Relaxed structures: P-43n Ag3PO4(110) on Pbam PbZrO3(100)

2 cells of Ag3PO4(110) on 1 of PbZrO3(100), with [1-10] along [001]; the film is strained by −1.3% and −3.1% in the plane and +3.8% along its normal. The learned potential PET-MAD placed the film on the substrate, for up to three pairs of terminations. DFT then relaxed up to 6 Å on each side of the interface, with the rest of the substrate held and the rest of the film rigid, and the same atoms of each slab alone.

The interface (72 Ag, 180 O, 24 P, 28 Pb and 28 Zr atoms), relaxed in r2SCAN+rVV10:
332
Lattice="8.193 0 0 0 11.8044 0 0 0 60.48" pbc="T T F"
O 0.012 1.425 6.661
O 4.096 1.377 6.725
Zr 2.069 1.296 7.276
Zr 6.126 1.264 7.265
Pb 8.155 4.048 7.42
Pb 4.178 4.566 7.48
Pb 8.129 7.485 8.126
O 6.296 2.93 8.243
O 1.898 2.95 8.289
O 5.843 5.673 8.441
O 2.515 5.718 8.463
O 2.061 11.709 8.552
O 6.102 11.785 8.639
O 6.601 8.797 8.746
O 1.728 8.575 8.971
O 0.02 4.567 9.639
Pb 3.655 7.378 9.612
O 4.118 3.993 9.86
Zr 6.157 10.19 10.025
Zr 1.995 10.26 10.046
Zr 2.071 4.438 10.085
Zr 6.132 4.52 10.113
O 4.073 9.98 10.199
Pb 4.146 1.39 10.402
Pb 8.167 1.464 10.361
O 8.188 10.736 10.471
O 6.383 2.796 11.306
O 1.809 2.853 11.358
O 2.296 5.982 11.399
O 2.432 0.032 11.515
O 5.747 0.02 11.532
O 5.976 5.851 11.572
O 1.865 9.049 11.807
O 6.354 9.026 11.773
O 0 1.11 12.698
Pb 4.096 10.354 12.711
O 4.096 1.858 12.841
Pb 0 10.284 12.754
Zr 2.051 7.371 12.943
Zr 6.142 7.371 12.943
Zr 2.051 1.469 13.043
Zr 6.142 1.469 13.043
O 4.096 7.76 13.144
Pb 0 4.382 13.232
Pb 4.096 4.452 13.274
O 0 7.013 13.287
O 1.786 3.086 14.281
O 6.407 3.086 14.281
O 2.232 0 14.463
O 5.961 0 14.463
O 2.439 5.902 14.463
O 5.754 5.902 14.463
O 1.786 8.718 14.645
O 6.407 8.718 14.645
O 0 4.792 15.639
Pb 0 7.422 15.694
Pb 4.096 7.352 15.652
O 4.096 4.045 15.781
Zr 2.051 10.335 15.883
Zr 6.142 10.335 15.883
Zr 2.051 4.433 15.983
Zr 6.142 4.433 15.983
O 4.096 9.947 16.085
Pb 0 1.52 16.172
Pb 4.096 1.45 16.215
O 0 10.694 16.227
O 1.786 2.816 17.221
O 6.407 2.816 17.221
O 2.439 0 17.403
O 5.754 0 17.403
O 2.232 5.902 17.403
O 5.961 5.902 17.403
O 1.786 8.989 17.585
O 6.407 8.989 17.585
O 0 1.11 18.579
Pb 0 10.284 18.635
Pb 4.096 10.354 18.592
O 4.096 1.858 18.722
Zr 2.051 7.371 18.823
Zr 6.142 7.371 18.823
Zr 2.051 1.469 18.923
Zr 6.142 1.469 18.923
O 4.096 7.76 19.025
Pb 0 4.382 19.112
Pb 4.096 4.452 19.155
O 0 7.013 19.168
O 1.786 3.086 20.162
O 6.407 3.086 20.162
O 2.232 0 20.343
O 5.961 0 20.343
O 2.439 5.902 20.343
O 5.754 5.902 20.343
O 1.786 8.718 20.525
O 6.407 8.718 20.525
O 0 4.792 21.519
Pb 4.096 7.352 21.532
Pb 0 7.422 21.575
O 4.096 4.045 21.662
Zr 2.051 10.335 21.764
Zr 6.142 10.335 21.764
Zr 2.051 4.433 21.863
Zr 6.142 4.433 21.863
O 4.096 9.947 21.965
Pb 4.04 1.405 22.11
O 0.008 10.626 22.109
Pb 8.152 1.507 22.172
O 2.366 0.084 23.184
O 5.861 0.074 23.247
O 1.79 2.876 23.174
O 6.501 2.998 23.321
O 2.312 5.916 23.27
O 6.045 5.934 23.254
O 6.371 9.011 23.453
O 1.933 9.094 23.583
O 8.154 1.148 24.537
O 4.074 1.759 24.512
Pb 4.003 10.294 24.466
Pb 8.178 10.258 24.521
Zr 2.052 7.317 24.693
Zr 6.101 7.385 24.652
Zr 2 1.467 24.82
Zr 6.068 1.404 24.882
O 0.028 7.219 24.91
O 4.121 7.796 24.963
Pb 3.67 4.318 25.169
Pb 7.613 4.354 25.154
O 2.198 11.58 25.954
O 2.063 2.981 26.153
O 6.104 3 26.198
O 2.453 5.984 26.206
O 6.164 5.954 26.213
O 5.934 0.028 26.401
O 6.503 8.803 26.369
O 1.794 8.628 26.607
Pb 8.071 7.349 27.253
Pb 3.972 7.279 27.369
O 4.094 9.821 27.48
Zr 2.101 10.404 27.492
Zr 6.063 10.261 27.643
Ag 4.778 1.826 27.74
O 0.049 10.525 27.842
Ag 5.587 4.457 27.919
Ag 2.21 3.263 28.233
O 3.069 0.626 28.683
O 7.707 3.566 29.118
Ag 0.09 0.216 29.225
O 2.39 6.242 29.243
O 6.534 8.772 29.177
Ag 0.066 5.578 29.614
O 4.673 5.282 29.776
O 2.5 10.356 29.759
O 4.961 11.123 29.777
P 3.478 11.577 29.894
O 5.881 2.175 30.158
P 3.204 5.369 30.224
O 2.57 3.956 30.317
Ag 2.368 8.261 30.289
P 7.281 2.786 30.369
O 0.123 7.582 30.519
P 7.136 8.582 30.566
O 0.12 1.67 30.697
O 7.663 9.911 31.164
O 3.263 0.431 31.273
Ag 6.235 0.054 31.54
Ag 6.079 5.656 31.54
O 6.037 7.984 31.48
Ag 4.29 2.719 31.588
O 7.287 3.693 31.646
O 3.148 6.08 31.615
Ag 4.462 9.487 31.654
Ag 1.192 3.781 32.446
Ag 1.361 0.823 32.532
Ag 1.124 9.681 32.547
Ag 1.199 6.645 32.59
O 7.298 0.559 33.471
O 3.227 3.49 33.454
O 7.286 6.47 33.485
O 3.148 9.464 33.494
Ag 4.149 11.638 33.533
Ag 6.386 2.691 33.597
Ag 4.176 5.645 33.638
Ag 6.476 8.618 33.722
O 1.94 1.724 34.701
P 3.202 2.621 34.74
O 0.367 4.682 34.706
P 7.295 5.573 34.744
O 1.94 7.627 34.701
P 3.202 8.523 34.74
O 0.367 10.584 34.706
P 7.295 11.475 34.744
O 4.467 1.731 34.779
O 6.035 4.675 34.784
O 4.467 7.633 34.779
O 6.035 10.577 34.784
Ag 0.111 2.676 35.893
Ag 2.217 5.627 35.878
Ag 0.111 8.578 35.893
Ag 2.217 11.529 35.878
O 7.327 0.561 36.009
O 3.172 3.509 36.007
O 7.327 6.463 36.009
O 3.172 9.411 36.007
Ag 5.246 1.183 36.937
Ag 5.248 4.138 36.94
Ag 5.246 7.085 36.937
Ag 5.248 10.04 36.94
O 3.169 0.558 37.866
O 7.328 3.511 37.863
O 3.169 6.46 37.866
O 7.328 9.413 37.863
Ag 2.223 2.676 38
Ag 0.102 5.628 37.986
Ag 2.223 8.579 38
Ag 0.102 11.53 37.986
O 6.037 1.724 39.09
P 7.298 2.621 39.129
O 4.463 4.682 39.095
P 3.199 5.573 39.133
O 6.037 7.627 39.09
P 7.298 8.523 39.129
O 4.463 10.584 39.095
P 3.199 11.475 39.133
O 0.37 1.731 39.168
O 1.938 4.675 39.173
O 0.37 7.633 39.168
O 1.938 10.577 39.173
Ag 4.207 2.676 40.282
Ag 6.313 5.627 40.267
Ag 4.207 8.578 40.282
Ag 6.313 11.529 40.267
O 3.231 0.561 40.398
O 7.268 3.509 40.396
O 3.231 6.463 40.398
O 7.268 9.411 40.396
Ag 1.149 1.183 41.326
Ag 1.151 4.138 41.33
Ag 1.149 7.085 41.326
Ag 1.151 10.04 41.33
O 7.266 0.558 42.255
O 3.232 3.511 42.253
O 7.266 6.46 42.255
O 3.232 9.413 42.253
Ag 6.32 2.676 42.389
Ag 4.198 5.628 42.376
Ag 6.32 8.579 42.389
Ag 4.198 11.53 42.376
O 1.94 1.724 43.479
P 3.202 2.621 43.518
O 0.367 4.682 43.484
P 7.295 5.573 43.522
O 1.94 7.627 43.479
P 3.202 8.523 43.518
O 0.367 10.584 43.484
P 7.295 11.475 43.522
O 4.467 1.731 43.557
O 6.035 4.675 43.562
O 4.467 7.633 43.557
O 6.035 10.577 43.562
Ag 0.111 2.676 44.671
Ag 2.217 5.627 44.656
Ag 0.111 8.578 44.671
Ag 2.217 11.529 44.656
O 7.327 0.561 44.787
O 3.172 3.509 44.785
O 7.327 6.463 44.787
O 3.172 9.411 44.785
Ag 5.246 1.183 45.715
Ag 5.248 4.138 45.719
Ag 5.246 7.085 45.715
Ag 5.248 10.04 45.719
O 3.169 0.558 46.644
O 7.328 3.511 46.642
O 3.169 6.46 46.644
O 7.328 9.413 46.642
Ag 2.223 2.676 46.779
Ag 0.102 5.628 46.765
Ag 2.223 8.579 46.779
Ag 0.102 11.53 46.765
O 0.37 1.731 47.947
O 6.037 1.724 47.868
P 7.298 2.621 47.907
O 4.463 4.682 47.873
P 3.199 5.573 47.911
O 0.37 7.633 47.947
O 6.037 7.627 47.868
P 7.298 8.523 47.907
O 4.463 10.584 47.873
P 3.199 11.475 47.911
O 1.938 4.675 47.952
O 1.938 10.577 47.952
Ag 4.06 2.707 49.01
Ag 6.43 5.704 49.05
Ag 4.06 8.609 49.01
Ag 6.43 11.606 49.05
O 3.235 0.541 49.202
O 7.259 3.541 49.168
O 3.235 6.443 49.202
O 7.259 9.443 49.168
Ag 1.212 0.678 50.198
Ag 0.979 3.671 50.222
Ag 1.212 6.58 50.198
Ag 0.979 9.573 50.222
Ag 6.179 2.718 50.944
Ag 6.179 8.62 50.944
Ag 4.422 5.318 50.973
Ag 4.422 11.22 50.973
O 7.387 0.538 51.103
O 2.936 3.389 51.052
O 7.387 6.44 51.103
O 2.936 9.292 51.052
O 4.512 1.641 51.947
O 4.512 7.543 51.947
P 3.258 2.472 52.284
P 3.258 8.374 52.284
O 2.086 1.495 52.521
O 6.015 4.86 52.532
P 7.275 5.755 52.519
O 2.086 7.397 52.521
O 6.015 10.762 52.532
P 7.275 11.657 52.519
O 0.337 4.864 52.709
O 0.337 10.766 52.709
Ag 0.164 2.74 53.008
Ag 0.164 8.643 53.008
Ag 2.659 5.374 53.172
Ag 2.659 11.276 53.172
O 3.503 3.374 53.512
O 3.503 9.277 53.512
O 7.207 0.946 53.6
O 7.207 6.848 53.6
Ag 5.773 2.849 53.812
Ag 5.773 8.752 53.812

The strained slab of P-43n Ag3PO4(110) alone (72 Ag, 96 O and 24 P atoms), relaxed in r2SCAN+rVV10:
192
Lattice="8.193 0 0 0 11.8044 0 0 0 38.4" pbc="T T F"
Ag 5.757 5.731 6.685
Ag 5.758 11.633 6.686
O 7.186 3.855 6.925
O 7.187 9.757 6.925
O 3.489 0.381 7.012
O 3.488 6.283 7.012
Ag 2.619 2.392 7.335
Ag 2.619 8.294 7.335
Ag 0.144 5.659 7.544
Ag 0.144 11.561 7.545
O 0.31 1.881 7.814
O 0.31 7.783 7.814
O 5.989 1.871 8.007
P 7.247 2.769 8.015
O 2.075 4.42 8.028
O 5.989 7.774 8.007
P 7.247 8.671 8.015
O 2.075 10.322 8.029
P 3.239 5.409 8.257
P 3.239 11.311 8.257
O 4.5 4.601 8.62
O 4.501 10.503 8.621
O 7.364 3.461 9.425
O 7.364 9.363 9.425
O 2.901 0.445 9.469
Ag 4.384 2.376 9.541
O 2.9 6.347 9.469
Ag 4.385 8.278 9.541
Ag 6.191 5.688 9.556
Ag 6.191 11.589 9.556
Ag 0.958 0.725 10.312
Ag 1.182 3.64 10.334
Ag 0.957 6.627 10.311
Ag 1.182 9.543 10.333
O 3.212 3.503 11.324
O 3.213 9.405 11.324
O 7.232 0.602 11.36
O 7.232 6.504 11.36
Ag 6.39 2.764 11.475
Ag 4.055 5.668 11.504
Ag 6.39 8.666 11.475
Ag 4.055 11.57 11.505
O 1.915 1.734 12.575
P 3.177 2.631 12.614
O 0.342 4.691 12.58
P 7.27 5.582 12.618
O 1.915 7.636 12.575
P 3.177 8.533 12.614
O 0.342 10.594 12.58
P 7.27 11.484 12.618
O 4.441 1.74 12.654
O 6.009 4.684 12.658
O 4.441 7.643 12.654
O 6.009 10.586 12.658
Ag 0.086 2.686 13.767
Ag 2.192 5.636 13.752
Ag 0.086 8.588 13.767
Ag 2.192 11.539 13.752
O 7.302 0.57 13.883
O 3.147 3.518 13.881
O 7.302 6.472 13.883
O 3.147 9.421 13.881
Ag 5.221 1.192 14.811
Ag 5.223 4.147 14.815
Ag 5.221 7.094 14.811
Ag 5.223 10.05 14.815
O 3.144 0.567 15.74
O 7.303 3.52 15.738
O 3.144 6.47 15.74
O 7.303 9.423 15.738
Ag 2.198 2.686 15.875
Ag 0.077 5.637 15.861
Ag 2.198 8.588 15.875
Ag 0.077 11.539 15.861
O 0.345 1.74 17.043
O 6.011 1.734 16.964
P 7.273 2.631 17.003
O 1.913 4.684 17.047
O 4.438 4.691 16.969
P 3.174 5.582 17.007
O 0.345 7.643 17.043
O 6.011 7.636 16.964
P 7.273 8.533 17.003
O 1.913 10.586 17.047
O 4.438 10.594 16.969
P 3.174 11.484 17.007
Ag 6.288 5.636 18.141
Ag 6.288 11.539 18.141
Ag 4.182 2.686 18.157
Ag 4.182 8.588 18.157
O 3.206 0.57 18.272
O 7.243 3.518 18.27
O 3.206 6.472 18.272
O 7.243 9.421 18.27
Ag 1.124 1.192 19.2
Ag 1.126 4.147 19.204
Ag 1.124 7.094 19.2
Ag 1.126 10.05 19.204
O 7.241 0.567 20.129
O 3.207 3.52 20.127
O 7.241 6.47 20.129
O 3.207 9.423 20.127
Ag 4.173 5.637 20.25
Ag 4.173 11.539 20.25
Ag 6.295 2.686 20.264
Ag 6.295 8.588 20.264
O 1.915 1.734 21.353
O 4.441 1.74 21.432
P 3.177 2.631 21.392
O 0.342 4.691 21.358
O 6.009 4.684 21.437
P 7.27 5.582 21.396
O 1.915 7.636 21.353
O 4.441 7.643 21.432
P 3.177 8.533 21.392
O 0.342 10.594 21.358
O 6.009 10.586 21.437
P 7.27 11.484 21.396
Ag 0.086 2.686 22.546
Ag 2.192 5.636 22.53
Ag 0.086 8.588 22.546
Ag 2.192 11.539 22.53
O 7.302 0.57 22.661
O 3.147 3.518 22.659
O 7.302 6.472 22.661
O 3.147 9.421 22.659
Ag 5.221 1.192 23.589
Ag 5.223 4.147 23.593
Ag 5.221 7.094 23.589
Ag 5.223 10.05 23.593
O 3.144 0.567 24.518
O 7.303 3.52 24.516
O 3.144 6.47 24.518
O 7.303 9.423 24.516
Ag 0.077 5.637 24.639
Ag 0.077 11.539 24.639
Ag 2.198 2.686 24.653
Ag 2.198 8.588 24.653
O 6.011 1.734 25.742
O 4.438 4.691 25.747
O 6.011 7.636 25.742
O 4.438 10.594 25.747
O 0.345 1.74 25.821
P 7.273 2.631 25.782
O 1.913 4.684 25.826
P 3.174 5.582 25.785
O 0.345 7.643 25.821
P 7.273 8.533 25.782
O 1.913 10.586 25.826
P 3.174 11.484 25.785
Ag 4.035 2.716 26.884
Ag 6.405 5.713 26.924
Ag 4.035 8.618 26.884
Ag 6.405 11.615 26.924
O 7.234 3.55 27.042
O 7.234 9.452 27.042
O 3.21 0.55 27.076
O 3.21 6.453 27.076
Ag 1.187 0.688 28.072
Ag 0.954 3.68 28.097
Ag 1.187 6.59 28.072
Ag 0.954 9.582 28.097
Ag 6.154 2.727 28.818
Ag 4.397 5.327 28.847
Ag 6.154 8.629 28.818
Ag 4.397 11.229 28.847
O 2.911 3.399 28.926
O 2.911 9.301 28.926
O 7.362 0.547 28.977
O 7.362 6.449 28.977
O 4.487 1.65 29.821
O 4.487 7.552 29.821
P 3.233 2.482 30.158
P 3.233 8.384 30.158
O 2.061 1.504 30.395
O 5.99 4.869 30.407
P 7.25 5.764 30.393
O 2.061 7.407 30.395
O 5.99 10.771 30.407
P 7.25 11.666 30.393
O 0.312 4.873 30.583
O 0.312 10.775 30.583
Ag 0.139 2.75 30.882
Ag 0.139 8.652 30.882
Ag 2.634 5.383 31.046
Ag 2.634 11.285 31.046
O 3.478 3.384 31.386
O 3.478 9.286 31.386
O 7.182 0.955 31.474
O 7.182 6.857 31.474
Ag 5.747 2.859 31.686
Ag 5.747 8.761 31.686

The interface (72 Ag, 180 O, 24 P, 28 Pb and 28 Zr atoms), relaxed in r2SCAN+rVV10:
332
Lattice="8.193 0 0 0 11.8044 0 0 0 60.48" pbc="T T F"
O 0.007 1.377 6.714
O 4.104 1.502 6.769
Zr 2.041 1.475 7.307
Zr 6.163 1.473 7.307
Pb 8.182 10.057 7.391
Pb 4.089 4.586 7.581
O 2.058 3.02 8.418
O 6.141 3.011 8.427
O 6.246 11.742 8.503
O 1.964 11.758 8.519
O 2.587 5.87 8.71
O 5.597 5.867 8.71
O 1.409 8.964 8.693
O 6.775 8.955 8.694
Pb 8.192 7.52 9.793
Pb 4.096 7.162 9.857
O 4.095 3.99 10.056
Zr 1.996 4.463 10.095
Zr 6.194 4.461 10.094
O 8.192 4.584 10.052
Zr 2.071 10.354 10.067
Zr 6.12 10.352 10.068
O 4.096 9.983 10.187
Pb 8.191 1.55 10.335
Pb 4.093 1.709 10.405
O 0 10.818 10.479
O 1.896 2.721 11.324
O 6.296 2.724 11.328
O 2.292 5.879 11.579
O 5.897 5.881 11.578
O 1.703 8.872 11.595
O 6.491 8.872 11.594
O 2.407 11.7 11.641
O 5.786 11.702 11.636
O 0 1.11 12.715
Pb 4.096 10.354 12.728
Pb 0 10.284 12.771
O 4.096 1.858 12.858
Zr 2.051 7.371 12.96
Zr 6.142 7.371 12.96
Zr 2.051 1.469 13.06
Zr 6.142 1.469 13.06
Pb 0 4.382 13.248
O 4.096 7.76 13.161
Pb 4.096 4.452 13.291
O 0 7.013 13.304
O 1.786 3.086 14.298
O 6.407 3.086 14.298
O 2.232 0 14.48
O 5.961 0 14.48
O 2.439 5.902 14.48
O 5.754 5.902 14.48
O 1.786 8.718 14.661
O 6.407 8.718 14.661
O 0 4.792 15.656
Pb 0 7.422 15.711
Pb 4.096 7.352 15.668
O 4.096 4.045 15.798
Zr 2.051 10.335 15.9
Zr 6.142 10.335 15.9
Zr 2.051 4.433 16
Zr 6.142 4.433 16
O 4.096 9.947 16.101
Pb 0 1.52 16.189
Pb 4.096 1.45 16.231
O 0 10.694 16.244
O 1.786 2.816 17.238
O 6.407 2.816 17.238
O 2.439 0 17.42
O 5.754 0 17.42
O 2.232 5.902 17.42
O 5.961 5.902 17.42
O 1.786 8.989 17.602
O 6.407 8.989 17.602
O 0 1.11 18.596
Pb 4.096 10.354 18.608
O 4.096 1.858 18.738
Pb 0 10.284 18.651
Zr 2.051 7.371 18.84
Zr 6.142 7.371 18.84
Zr 2.051 1.469 18.94
Zr 6.142 1.469 18.94
O 4.096 7.76 19.042
Pb 0 4.382 19.129
Pb 4.096 4.452 19.172
O 0 7.013 19.184
O 1.786 3.086 20.178
O 6.407 3.086 20.178
O 2.232 0 20.36
O 5.961 0 20.36
O 2.439 5.902 20.36
O 5.754 5.902 20.36
O 1.786 8.718 20.542
O 6.407 8.718 20.542
O 0 4.792 21.536
Pb 4.096 7.352 21.549
Pb 0 7.422 21.592
O 4.096 4.045 21.679
Zr 2.051 10.335 21.78
Zr 6.142 10.335 21.78
Zr 2.051 4.433 21.88
Zr 6.142 4.433 21.88
Pb 4.106 1.327 21.999
O 4.096 9.947 21.982
Pb 8.187 1.42 22.145
O 0.005 10.668 22.095
O 2.334 0.197 23.118
O 5.827 0.103 23.211
O 1.616 2.984 23.271
O 6.501 2.962 23.301
O 2.404 5.897 23.284
O 5.837 5.871 23.33
O 6.378 8.985 23.428
O 1.9 9.086 23.55
O 8.155 1.083 24.509
Pb 4.105 10.069 24.549
O 4.083 1.883 24.63
Pb 0.003 10.252 24.552
Zr 2.093 1.489 24.745
O 0.025 6.961 24.679
Zr 6.06 1.42 24.818
Zr 1.994 7.344 24.771
Zr 6.249 7.388 24.771
Pb 8.085 4.201 24.863
Pb 4.16 4.709 24.858
O 4.14 7.804 24.854
O 2.043 11.729 26.05
O 2.659 5.954 26.135
O 1.477 2.871 26.17
O 6.558 2.868 26.224
O 6.473 8.944 26.165
O 5.704 5.974 26.267
O 1.823 8.691 26.415
O 6.143 0.144 26.479
O 4.148 9.944 27.32
Pb 8.15 1.471 27.361
Pb 4.068 7.269 27.405
Zr 2.09 10.33 27.427
Ag 1.84 4.388 27.634
Zr 6.153 10.196 27.597
Ag 4.931 2.109 27.862
Ag 6.47 4.801 27.901
O 0.094 10.705 27.986
O 3.138 0.355 28.745
O 6.652 8.667 28.984
O 2.474 5.942 29.133
O 7.563 3.386 29.177
Ag 2.327 2.231 29.38
O 2.597 9.988 29.648
O 5.029 10.802 29.789
P 3.554 11.203 29.903
O 4.386 4.504 29.976
Ag 1.756 7.985 29.982
O 5.862 1.735 30.062
Ag 0.21 10.87 30.214
P 7.22 2.429 30.33
P 3.018 5.099 30.313
O 7.989 6.985 30.322
P 6.879 8.045 30.345
O 0.163 1.38 30.47
O 2.016 3.952 30.616
O 5.584 7.35 30.814
Ag 6.302 5.212 31.146
O 3.254 0.007 31.291
O 7.234 9.169 31.405
Ag 4.278 2.512 31.541
O 3.05 6.019 31.583
Ag 6.057 11.545 31.618
O 7.119 3.196 31.683
Ag 4.04 8.446 31.711
Ag 0.989 6.331 32.436
Ag 1.273 0.499 32.478
Ag 0.977 3.451 32.617
Ag 0.922 9.248 32.551
Ag 4.318 5.327 33.317
O 7.201 0.242 33.425
O 3.133 3.168 33.418
O 7.144 6.153 33.44
O 3.007 9.171 33.458
Ag 4.002 11.278 33.55
Ag 6.232 2.345 33.641
Ag 6.303 8.276 33.582
O 1.82 1.409 34.659
O 4.346 1.416 34.738
P 3.082 2.306 34.699
O 0.246 4.367 34.665
O 5.914 4.36 34.743
P 7.175 5.258 34.703
O 1.82 7.312 34.659
O 4.346 7.319 34.738
P 3.082 8.209 34.699
O 0.246 10.269 34.665
O 5.914 10.262 34.743
P 7.175 11.16 34.703
Ag 2.096 5.312 35.837
Ag 2.096 11.215 35.837
Ag 8.183 2.361 35.852
Ag 8.183 8.264 35.852
O 7.207 0.246 35.968
O 3.051 3.194 35.966
O 7.207 6.148 35.968
O 3.051 9.097 35.966
Ag 5.125 0.868 36.895
Ag 5.127 3.823 36.899
Ag 5.125 6.77 36.895
Ag 5.127 9.726 36.899
O 3.049 0.243 37.824
O 7.208 3.196 37.822
O 3.049 6.146 37.824
O 7.208 9.098 37.822
Ag 8.174 5.313 37.945
Ag 8.174 11.215 37.945
Ag 2.103 2.362 37.959
Ag 2.103 8.264 37.959
O 5.916 1.409 39.048
O 5.916 7.312 39.048
O 0.25 1.416 39.127
P 7.178 2.306 39.088
O 1.818 4.36 39.132
O 4.343 4.367 39.054
P 3.079 5.258 39.092
O 0.25 7.319 39.127
P 7.178 8.209 39.088
O 1.818 10.262 39.132
O 4.343 10.269 39.054
P 3.079 11.16 39.092
Ag 4.087 2.361 40.241
Ag 6.193 5.312 40.226
Ag 4.087 8.264 40.241
Ag 6.193 11.215 40.226
O 3.111 0.246 40.357
O 7.148 3.194 40.355
O 3.111 6.148 40.357
O 7.148 9.097 40.355
Ag 1.029 0.868 41.284
Ag 1.031 3.823 41.288
Ag 1.029 6.77 41.284
Ag 1.031 9.726 41.288
O 7.145 0.243 42.214
O 3.111 3.196 42.211
O 7.145 6.146 42.214
O 3.111 9.098 42.211
Ag 6.199 2.362 42.348
Ag 4.078 5.313 42.334
Ag 6.199 8.264 42.348
Ag 4.078 11.215 42.334
O 1.82 1.409 43.438
O 0.246 4.367 43.443
O 1.82 7.312 43.438
O 0.246 10.269 43.443
O 4.346 1.416 43.516
P 3.082 2.306 43.477
O 5.914 4.36 43.521
P 7.175 5.258 43.481
O 4.346 7.319 43.516
P 3.082 8.209 43.477
O 5.914 10.262 43.521
P 7.175 11.16 43.481
Ag 8.183 2.361 44.63
Ag 2.096 5.312 44.615
Ag 8.183 8.264 44.63
Ag 2.096 11.215 44.615
O 7.207 0.246 44.746
O 3.051 3.194 44.744
O 7.207 6.148 44.746
O 3.051 9.097 44.744
Ag 5.125 0.868 45.674
Ag 5.127 3.823 45.677
Ag 5.125 6.77 45.674
Ag 5.127 9.726 45.677
O 3.049 0.243 46.603
O 7.208 3.196 46.6
O 3.049 6.146 46.603
O 7.208 9.098 46.6
Ag 2.103 2.362 46.737
Ag 8.174 5.313 46.723
Ag 2.103 8.264 46.737
Ag 8.174 11.215 46.723
O 5.916 1.409 47.827
O 4.343 4.367 47.832
O 5.916 7.312 47.827
O 4.343 10.269 47.832
O 0.25 1.416 47.905
P 7.178 2.306 47.866
O 1.818 4.36 47.91
P 3.079 5.258 47.87
O 0.25 7.319 47.905
P 7.178 8.209 47.866
O 1.818 10.262 47.91
P 3.079 11.16 47.87
Ag 3.94 2.392 48.968
Ag 6.309 5.389 49.008
Ag 3.94 8.294 48.968
Ag 6.309 11.291 49.008
O 7.138 3.226 49.127
O 7.138 9.128 49.127
O 3.115 0.226 49.161
O 3.115 6.129 49.161
Ag 1.092 0.364 50.157
Ag 0.859 3.356 50.181
Ag 1.092 6.266 50.157
Ag 0.859 9.258 50.181
Ag 6.059 2.403 50.902
Ag 4.302 5.003 50.931
Ag 6.059 8.305 50.902
Ag 4.302 10.905 50.931
O 2.815 3.075 51.011
O 2.815 8.977 51.011
O 7.266 0.223 51.061
O 7.266 6.125 51.061
O 4.391 1.326 51.905
O 4.391 7.228 51.905
P 3.138 2.157 52.243
P 3.138 8.06 52.243
O 1.966 1.18 52.48
O 5.894 4.545 52.491
P 7.154 5.44 52.477
O 1.966 7.082 52.48
O 5.894 10.447 52.491
P 7.154 11.342 52.477
O 0.216 4.549 52.667
O 0.216 10.451 52.667
Ag 0.043 2.426 52.967
Ag 0.043 8.328 52.967
Ag 2.539 5.059 53.131
Ag 2.539 10.961 53.131
O 3.382 3.06 53.47
O 3.382 8.962 53.47
O 7.087 0.631 53.558
O 7.087 6.533 53.558
Ag 5.652 2.534 53.771
Ag 5.652 8.437 53.771
